Relaxed structures: amorphous Ta58Nb33Zr9 oxide

A learned potential made each cell by melting and quenching, and DFT then relaxed it at 0 K.

A cell of the glass, with its volume free (Nb9O71Ta17Zr3), relaxed in r2SCAN+rVV10:
100
Lattice="11.1486 0 0 0 11.1486 0 0 0 11.1486" pbc="T T T"
O 5.096 4.415 0.005
O 4.244 6.998 0.002
O 10.458 8.745 0.073
O 7.642 9.223 0.129
Ta 8.379 3.43 0.231
O 2.008 8.641 0.374
O 9.519 2.021 0.577
O 1.593 5.933 1.008
O 6.68 6.505 0.993
O 0.978 0.716 1.205
O 6.756 2.992 1.235
Nb 2.915 7.185 1.219
O 3.591 0.007 1.297
O 7.159 0.531 1.304
O 5.385 8.965 1.28
O 9.631 10.789 1.348
O 3.127 3.167 1.533
Nb 4.725 3.981 1.859
O 9.131 7.158 1.917
Ta 9.842 8.867 1.937
O 8.7 4.445 1.975
Ta 10.603 1.351 2.214
O 3.732 5.524 2.331
O 0.191 3.018 2.446
Ta 7.738 5.947 2.421
Nb 4.446 9.974 2.441
Zr 1.639 4.422 2.497
O 0.313 8.503 2.742
Ta 6.801 1.601 2.829
O 3.298 8.291 2.848
O 8.812 1.717 3.127
O 5.135 2.502 3.114
O 6.232 4.843 3.211
O 5.849 11.054 3.236
O 0.481 5.817 3.526
O 8.783 9.291 3.499
O 10.857 0.444 3.914
O 2.496 3.776 4.158
O 7.672 6.68 4.267
Ta 0.54 7.453 4.379
O 4.793 6.712 4.493
O 4.085 9.963 4.471
O 2.154 1.19 4.786
O 7.13 1.324 4.768
O 1.57 9.257 4.801
Ta 3.654 8.055 4.961
O 6.307 8.865 5.044
Zr 9.152 0.835 5.119
Ta 6.037 5.316 5.155
Ta 8.126 8.464 5.212
O 2.155 6.941 5.313
O 10.14 7.759 5.28
Ta 3.386 2.689 5.427
Zr 5.903 10.896 5.434
O 4.614 1.304 5.611
Nb 1.369 10.914 5.589
O 4.725 4.093 5.652
O 7.479 4.247 5.936
O 8.157 10.378 5.865
O 10.777 0.014 6.473
O 9.251 2.232 6.57
O 5.997 6.421 6.691
O 4.05 8.439 6.766
O 8.151 7.698 6.98
O 2.55 2.804 7.088
O 2.311 10.614 7.168
O 5.281 10.687 7.436
O 6.725 1.782 7.505
Nb 7.945 3.218 7.513
O 0.292 4.407 7.805
O 8.885 5.152 8.073
Ta 7.313 6.374 8.087
O 6.44 4.421 8.291
Ta 3.741 9.522 8.298
O 11.026 9.233 8.405
O 0.514 1.664 8.488
Nb 10.861 11.126 8.46
Ta 1.551 3.316 8.701
Nb 5.478 0.967 8.763
O 2.97 4.669 8.991
O 2.454 8.422 8.998
O 4.781 2.643 9.115
O 5.565 6.41 9.249
Ta 10.465 5.182 9.338
Ta 4.808 4.605 9.359
O 3.768 0.042 9.492
O 9.332 0.094 9.476
O 8.219 2.955 9.517
O 5.182 8.975 9.525
O 0.235 6.767 9.551
O 7.659 7.417 9.63
O 6.724 0.469 9.98
Ta 0.732 8.55 10.005
O 1.074 10.682 9.956
O 0.404 3.937 10.228
O 2.342 2.179 10.289
O 9.151 5.07 10.723
Nb 6.075 7.827 10.723
Nb 2.317 0.558 11.029
Ta 8.211 10.93 11.106

A cell of the glass, with its volume free (Nb10O69Ta16Zr2), relaxed in r2SCAN+rVV10:
97
Lattice="10.947 0 0 0 10.947 0 0 0 10.947" pbc="T T T"
Nb 1.212 10.623 -0.001
O 4.393 3.053 0.143
Ta 6.487 7.367 0.191
O 4.74 8.419 0.49
O 1.57 1.46 0.741
Ta 2.906 7.81 0.657
O 7.951 10.356 0.739
Nb 8.991 5.703 0.947
Ta 9.319 9.131 0.917
O 5.423 10.879 1.043
Zr 6.042 4.014 1.096
O 1.379 6.716 1.226
O 5.355 6.089 1.291
O 10.787 10.459 1.45
O 7.444 7.967 1.658
O 9.929 7.348 1.755
O 2.39 9.633 1.786
Ta 6.874 0.5 2.088
O 7.817 4.555 2.199
O 8.631 1.283 2.321
O 5.944 2.19 2.435
O 4.603 4.24 2.65
O 3.35 7.336 2.624
O 10.049 5.137 2.743
Ta 0.505 6.532 2.833
O 9.213 9.49 2.93
Nb 4.682 6.219 3.213
Nb 10.037 0.472 3.298
O 2.483 2.771 3.289
O 3.96 0.584 3.531
O 10.69 2.347 3.455
Ta 2.611 10.244 3.534
Ta 4.301 2.529 3.571
O 6.734 10.357 3.57
O 1.512 5.179 3.664
O 5.923 7.41 3.832
O 0.997 0.043 3.932
Zr 7.713 8.389 3.895
O 0.65 7.947 4.064
Ta 8.548 4.765 4.173
Ta 0.951 3.446 4.316
O 6.662 4.516 4.389
O 8.556 6.559 4.432
O 3.97 5.56 4.817
O 9.173 0.35 4.858
O 2.958 9.049 4.952
O 6.849 1.726 5.147
O 4.54 2.929 5.341
O 10.386 4.384 5.287
O 7.847 9.154 5.66
Nb 7.332 0.04 5.88
O 1.617 2.675 5.87
Ta 1.203 7.986 5.997
Ta 6.33 3.407 6.106
O 8.253 3.897 6.052
O 2.044 6.394 6.194
O 5.528 10.452 6.278
O 2.817 0.332 6.542
Ta 4.005 5.985 6.663
O 4.53 7.742 6.81
Ta 3.868 9.641 6.842
O 5.613 5.034 6.891
O 10.571 7.675 6.87
O 0.146 10.75 7.012
Nb 1.437 1.356 7.322
Ta 9.856 3.994 7.333
O 2.097 8.877 7.35
O 10.571 2.248 7.395
O 8.226 0.528 7.454
O 6.404 2.585 7.786
O 0.524 4.686 8.03
O 9.031 5.865 7.97
O 3.176 5.117 8.15
O 8.976 9.085 8.272
Nb 9.874 10.709 8.466
O 2.554 2.243 8.577
O 4.166 9.719 8.645
O 8.68 3.442 8.691
Nb 9.761 7.345 8.669
O 0.807 0.478 9.251
Nb 7.584 1.992 9.276
O 6.235 0.509 9.419
Ta 1.748 5.378 9.356
O 0.464 6.886 9.423
O 9.123 0.996 9.738
O 6.434 8.704 9.795
O 10.418 9.579 10.235
Ta 5.172 10.201 10.195
O 3.105 6.513 10.285
O 2.039 8.985 10.414
O 3.37 0.335 10.454
Nb 2.856 2.242 10.493
O 1.815 3.961 10.529
O 8.744 7.49 10.543
O 7.206 5.533 10.833
O 7.099 2.65 10.927
O 10.059 4.839 10.885

A cell of the glass, with its volume free (Nb9O71Ta17Zr3), relaxed in r2SCAN+rVV10:
100
Lattice="11.078 0 0 0 11.078 0 0 0 11.078" pbc="T T T"
O 0.173 10.503 0.077
O 5.195 1.198 0.303
O 0.631 3.301 0.267
Ta 10.879 1.234 0.378
Nb 3.982 5.013 0.454
O 4.4 6.802 0.685
Ta 10.079 4.793 0.795
O 9.081 0.702 0.905
O 0.705 7.728 0.887
O 2.673 10.248 0.891
Nb 3.648 8.592 1.15
O 9.119 8.89 1.293
O 5.293 9.312 1.357
O 4.989 3.843 1.521
O 2.838 2.257 1.628
O 9.03 3.296 1.6
Ta 7.294 9.478 1.578
O 9.659 6.301 1.735
O 2.571 4.933 1.936
Ta 4.668 1.927 1.989
O 0.272 1.499 2.237
Nb 10.54 8.089 2.225
Nb 8.37 1.734 2.327
O 0.017 4.337 2.453
O 6.603 2.158 2.562
Nb 1.51 3.271 2.623
O 7.047 7.935 2.627
O 3.01 7.993 2.745
O 11.076 9.837 2.949
O 7.472 10.806 2.856
O 4.475 0.28 2.982
O 4.524 5.688 3.645
Zr 2.55 6.222 3.647
O 4.3 2.804 3.902
O 0.619 7.139 3.857
Ta 0.817 0.085 4.016
O 9.074 1.342 4.038
O 9.385 7.899 4.025
O 1.726 1.833 4.064
O 2.379 10.251 4.234
O 1.986 4.269 4.299
O 5.358 8.939 4.452
Nb 5.278 4.291 4.574
Zr 7.327 7.759 4.594
Nb 4.369 10.428 4.637
O 6.883 5.646 4.699
Ta 7.719 0.337 5.096
O 5.874 0.422 5.23
O 6.89 3.257 5.249
O 9.63 3.976 5.334
O 7.997 9.655 5.318
Ta 10.553 7.349 5.512
Zr 2.789 2.811 5.627
O 3.14 6.827 5.571
O 0.102 10.909 5.745
O 3.508 0.949 5.862
O 8.885 6.409 5.942
Ta 7.991 4.619 5.963
O 4.248 4.203 6.091
O 0.327 5.786 6.249
O 0.841 2.692 6.269
O 1.127 8.53 6.29
O 6.567 7.68 6.547
O 8.185 1.091 6.741
O 3.746 9.688 6.68
Ta 10.911 4.054 6.851
O 9.862 8.545 6.922
Ta 2.859 7.894 6.985
Ta 0.005 9.851 7.483
Ta 3.54 0.442 7.736
O 9.261 3.409 7.737
O 7.147 4.876 7.711
O 2.635 2.14 8.025
O 5.19 1.191 8.186
O 1.821 6.881 8.221
Nb 6.113 8.168 8.193
O 1.763 10.641 8.198
O 9.924 0.009 8.29
O 4.357 7.609 8.278
O 6.305 9.965 8.418
Ta 8.884 1.633 8.463
O 0.805 4.102 8.538
O 0.478 8.873 9.226
O 7.364 1.511 9.501
Nb 7.173 5.323 9.534
O 7.203 7.205 9.47
O 3.878 10.674 9.575
Ta 1.838 3.006 9.697
Ta 5.842 0.284 9.841
O 10.103 2.044 9.876
Ta 1.17 6.992 10.03
O 5.549 4.985 10.193
Ta 1.842 10.17 10.23
O 1.587 1.181 10.301
O 3.482 3.476 10.29
O 10.769 5.858 10.371
O 2.673 8.369 10.399
O 2.344 5.662 10.532
O 8.482 4.669 10.643
O 6.988 10.209 10.868

A cell of the glass, with its volume free (Nb10O69Ta16Zr2), relaxed in r2SCAN+rVV10:
97
Lattice="10.9523 0 0 0 10.9523 0 0 0 10.9523" pbc="T T T"
O 7.443 10.113 0.402
O 10.316 0.005 0.461
Ta 5.992 3.585 0.716
O 4.512 9.197 0.75
Nb 3.124 2.057 0.972
Nb 8.358 6.49 1.015
O 1.435 3.464 1.14
O 7.358 4.87 1.131
O 6.706 7.757 1.19
O 9.54 8.379 1.258
O 2.031 8.467 1.268
O 4.247 3.76 1.632
Ta 8.945 10.272 1.589
O 3.713 0.409 1.722
O 9.98 5.913 1.731
Ta 0.428 7.303 1.74
O 8.587 1.237 1.998
O 1.757 5.985 2.233
Nb 3.154 9.592 2.267
O 6.281 2.637 2.496
O 1.49 10.648 2.63
O 2.766 2.397 2.925
Ta 1.906 4.255 2.956
O 7.794 6.753 3.023
O 7.418 9.802 3.028
Ta 6.489 8.279 3.223
O 4.687 8.749 3.184
O 9.862 10.27 3.312
O 0.25 8.101 3.362
Ta 7.984 2.165 3.494
Zr 4.668 2.906 3.886
O 8.289 3.991 3.902
O 0.385 4.296 3.958
O 5.785 4.987 4.085
Nb 0.544 10.024 4.111
O 2.421 9.077 4.185
O 3.273 4.458 4.303
Ta 7.537 5.644 4.568
O 6.719 1.399 4.721
O 9.207 1.536 4.8
O 6.689 7.593 5.034
O 9.372 6.12 5.054
O 0.706 0.655 5.223
O 3.752 1.554 5.266
O 3.85 7.108 5.348
Ta 10.806 5.185 5.717
O 1.295 6.322 5.67
O 5.189 3.373 5.848
Nb 2.337 8.006 5.838
Zr 4.695 5.359 5.933
O 0.38 8.91 5.943
Nb 8.046 0.804 6.207
O 10.858 3.354 6.224
O 8.782 10.062 6.282
O 6.915 5.64 6.435
O 3.127 9.642 6.679
Nb 0.239 1.604 6.762
Nb 3.782 2.4 6.908
O 5.9 9.108 7.018
O 3.336 4.407 7.246
O 9.266 1.585 7.334
O 1.951 2.171 7.329
Ta 6.704 7.423 7.424
O 8.531 7.809 7.449
O 6.697 1.12 7.536
O 10.036 5.422 7.524
Ta 10.05 9.093 7.491
O 2.388 7.443 7.726
O 0.362 10.764 7.721
O 5.032 6.21 7.855
Ta 4.454 9.964 7.914
O 4.102 0.893 8.14
O 5.097 3.133 8.428
O 0.096 7.717 8.474
O 1.254 4.89 8.983
O 0.081 1.974 9.1
Ta 3.922 4.986 9.12
Nb 5.96 1.658 9.224
O 9.638 9.943 9.156
Ta 10.479 5.873 9.276
O 6.52 7.818 9.298
O 3.877 8.847 9.252
Ta 2.046 7.869 9.497
O 5.779 10.61 9.484
Ta 0.238 0.1 9.743
O 1.524 9.691 9.864
Ta 0.992 3.345 10.149
O 2.983 3.518 10.059
O 3.237 6.45 10.081
O 8.819 6.459 10.143
O 7.13 2.579 10.344
O 5.359 4.801 10.337
O 10.314 4.284 10.419
O 0.671 6.942 10.648
Nb 6.003 9.057 10.694
O 1.754 1.346 10.772
O 4.845 1.959 10.935

A cell of the glass, with its volume free (Nb9O71Ta17Zr3), relaxed in r2SCAN+rVV10:
100
Lattice="11.2095 0 0 0 11.2095 0 0 0 11.2095" pbc="T T T"
O 0.125 0.789 0.074
O 5.843 6.309 0.078
O 2.359 2.151 0.279
O 10.975 3.543 0.305
O 10.606 6.284 0.429
O 8.16 4.882 0.654
O 8.737 1.398 0.791
O 1.988 5.01 0.798
Nb 3.319 9.521 0.833
O 5.828 1.559 0.912
Nb 9.595 8.459 0.857
Ta 10.446 2.001 1.264
Ta 1.09 6.763 1.257
Nb 7.421 0.178 1.427
O 8.213 7.383 1.42
O 8.951 10.122 1.356
O 2.633 7.919 1.51
Ta 6.879 5.884 1.758
O 0.007 8.322 1.79
O 5.587 4.512 2.038
O 2.413 10.782 2.129
O 4.677 9.575 2.283
Zr 5.369 2.65 2.527
O 9.536 3.179 2.6
O 0.45 1.62 2.704
O 5.93 7.243 2.726
O 7.157 1.673 2.927
O 3.532 2.027 2.858
O 1.007 5.94 2.986
O 7.019 10.42 3.065
Nb 2.046 0.867 3.334
O 7.797 5.266 3.508
Ta 5.815 8.901 3.668
Ta 9.126 3.884 4.29
O 2.708 4.208 4.438
O 7.567 8.188 4.463
O 11.062 3.947 4.625
Zr 7.237 0.74 4.731
O 5.482 2.666 4.707
Ta 1.152 5.296 4.736
O 1.374 10.98 4.705
O 4.648 8.119 5.012
O 2.92 1.489 5.217
O 5.928 10.363 5.216
O 8.96 11.033 5.176
O 8.27 2.579 5.3
Ta 7.704 6.541 5.318
O 0.087 6.947 5.263
Ta 3.855 3.122 5.497
O 9.166 5.357 5.534
O 2.561 6.764 5.451
O 5.973 6.013 5.755
Ta 4.347 6.846 6.44
Ta 2.051 0.15 6.543
Nb 1.136 7.78 6.523
O 4.02 4.829 6.611
O 3.8 10.664 6.601
O 0.905 1.756 6.713
O 1.208 9.591 6.656
O 7.071 0.676 6.865
O 1.24 4.765 6.869
Nb 8.901 10.709 7.018
O 8.091 7.139 7.052
Ta 5.589 10.182 7.169
O 3.854 2.547 7.348
O 9.855 3.417 7.319
O 9.894 9.181 7.521
O 5.142 8.329 7.585
Ta 0.399 3.256 7.706
O 2.738 7.199 7.777
O 7.482 9.596 7.797
O 6.431 3.685 7.862
O 9.515 0.875 8.009
Zr 8.103 2.48 8.008
O 0.185 7.133 8.027
Ta 4.68 3.956 8.405
O 1.946 0.073 8.521
O 4.999 5.983 8.552
Ta 8.73 8.033 8.621
O 5.164 11.044 8.742
Ta 1.571 6.155 8.951
O 1.082 2.357 9.315
O 2.834 4.625 9.366
O 0.266 4.752 9.39
O 9 6.231 9.352
O 7.109 1.528 9.493
O 8.927 3.423 9.655
O 7.107 8.114 9.697
Nb 5.456 7.359 9.844
O 4.718 2.728 9.865
O 9.711 8.668 10.198
Ta 5.53 0.97 10.26
Ta 1.822 0.467 10.352
O 1.635 7.077 10.491
Nb 9.501 4.911 10.56
O 4.293 8.594 10.588
Nb 1.688 3.668 10.776
O 3.71 0.125 10.907
O 1.701 9.89 10.995
O 6.531 10.646 11.197

A cell of the glass, with its volume free (Nb9O71Ta17Zr3), relaxed in r2SCAN+rVV10:
100
Lattice="11.2226 0 0 0 11.2226 0 0 0 11.2226" pbc="T T T"
O 2.279 0.667 0.03
Ta 6.306 11.191 0.138
O 7.851 1.288 0.186
O 5.041 9.591 0.16
O 6.684 4.382 0.341
O 10.736 1.14 0.396
O 2.035 5.618 0.369
O 5.028 1.218 0.503
O 5.058 6.635 0.504
O 8.062 6.883 0.748
Ta 0.874 8.359 0.692
Zr 3.328 2.292 0.822
O 2.714 8.162 0.903
O 10.015 8.218 0.888
Nb 8.209 8.85 1.295
Nb 0.871 0.275 1.449
Ta 8.277 3.066 1.357
Ta 6.488 6.001 1.458
Ta 9.881 6.198 1.708
O 6.739 10.393 1.909
O 0.479 6.982 2.032
O 8.4 4.845 2.108
O 6.691 2.549 2.208
O 2.839 3.731 2.165
O 11.017 4.653 2.203
Nb 1.638 5.131 2.159
O 6.618 7.941 2.308
O 0.91 9.73 2.333
O 2.372 1.133 2.468
O 9.332 2.267 2.614
O 8.979 9.633 2.827
O 11.085 0.552 3.142
O 5.875 5.123 3.067
O 9.145 7.095 3.27
Ta 5.724 9.414 3.362
O 4.418 10.779 3.361
O 4.599 2.337 3.532
O 2.316 5.949 3.688
Ta 6.099 3.377 3.809
O 4.58 8.043 3.976
Ta 3.435 0.961 4.312
Nb 0.549 10.157 4.301
Nb 9.853 1.876 4.49
Nb 8.771 8.475 4.521
O 1.704 8.703 4.618
O 7.707 2.602 4.71
O 10.981 3.119 4.684
O 7.039 9.485 4.66
O 1.901 0.059 4.958
Zr 3.064 7.295 4.972
O 10.431 9.018 5.086
O 10.641 0.28 5.525
O 3.082 2.524 5.553
O 5.748 3.697 5.697
O 4.508 0.304 5.782
O 8.422 7.235 5.847
O 3.579 5.503 6.297
O 9.189 1.981 6.518
Ta 7.259 2.732 6.757
Nb 3.857 3.658 6.805
O 7.989 4.527 6.947
O 6.133 6.736 6.935
O 3.444 7.968 6.874
O 7.069 0.839 7.124
O 8.919 10.11 7.063
Ta 10.104 0.395 7.432
O 6.044 9.779 7.376
Ta 5.18 0.309 7.535
O 5.234 2.323 7.55
Ta 7.924 6.364 7.525
Ta 4.487 6.792 7.87
O 9.853 6.372 8.018
O 0.485 10.822 8.043
O 2.775 3.49 8.273
O 5.054 4.797 8.273
O 3.556 0.349 8.524
Ta 7.597 9.884 8.454
O 7.959 8.092 8.586
O 10.608 1.89 8.735
O 7.347 2.878 8.877
O 0.934 4.984 9.013
O 8.933 0.111 9.138
O 5.274 7.946 9.182
O 7.26 5.62 9.286
O 6.219 11.163 9.439
Nb 10.923 6.212 9.49
O 3.352 6.36 9.49
Zr 1.963 10.839 9.451
Nb 6.224 4.141 9.646
O 2.837 9.135 9.655
Ta 2.617 4.525 9.985
O 0.583 7.74 10.101
Ta 9.555 1.626 10.248
O 4.322 3.723 10.6
Ta 4.106 8.144 10.697
O 9.237 3.349 10.909
O 7.824 9.708 10.885
O 1.832 3.129 10.958
O 10.126 5.697 11.06
O 0.642 10.137 11.17
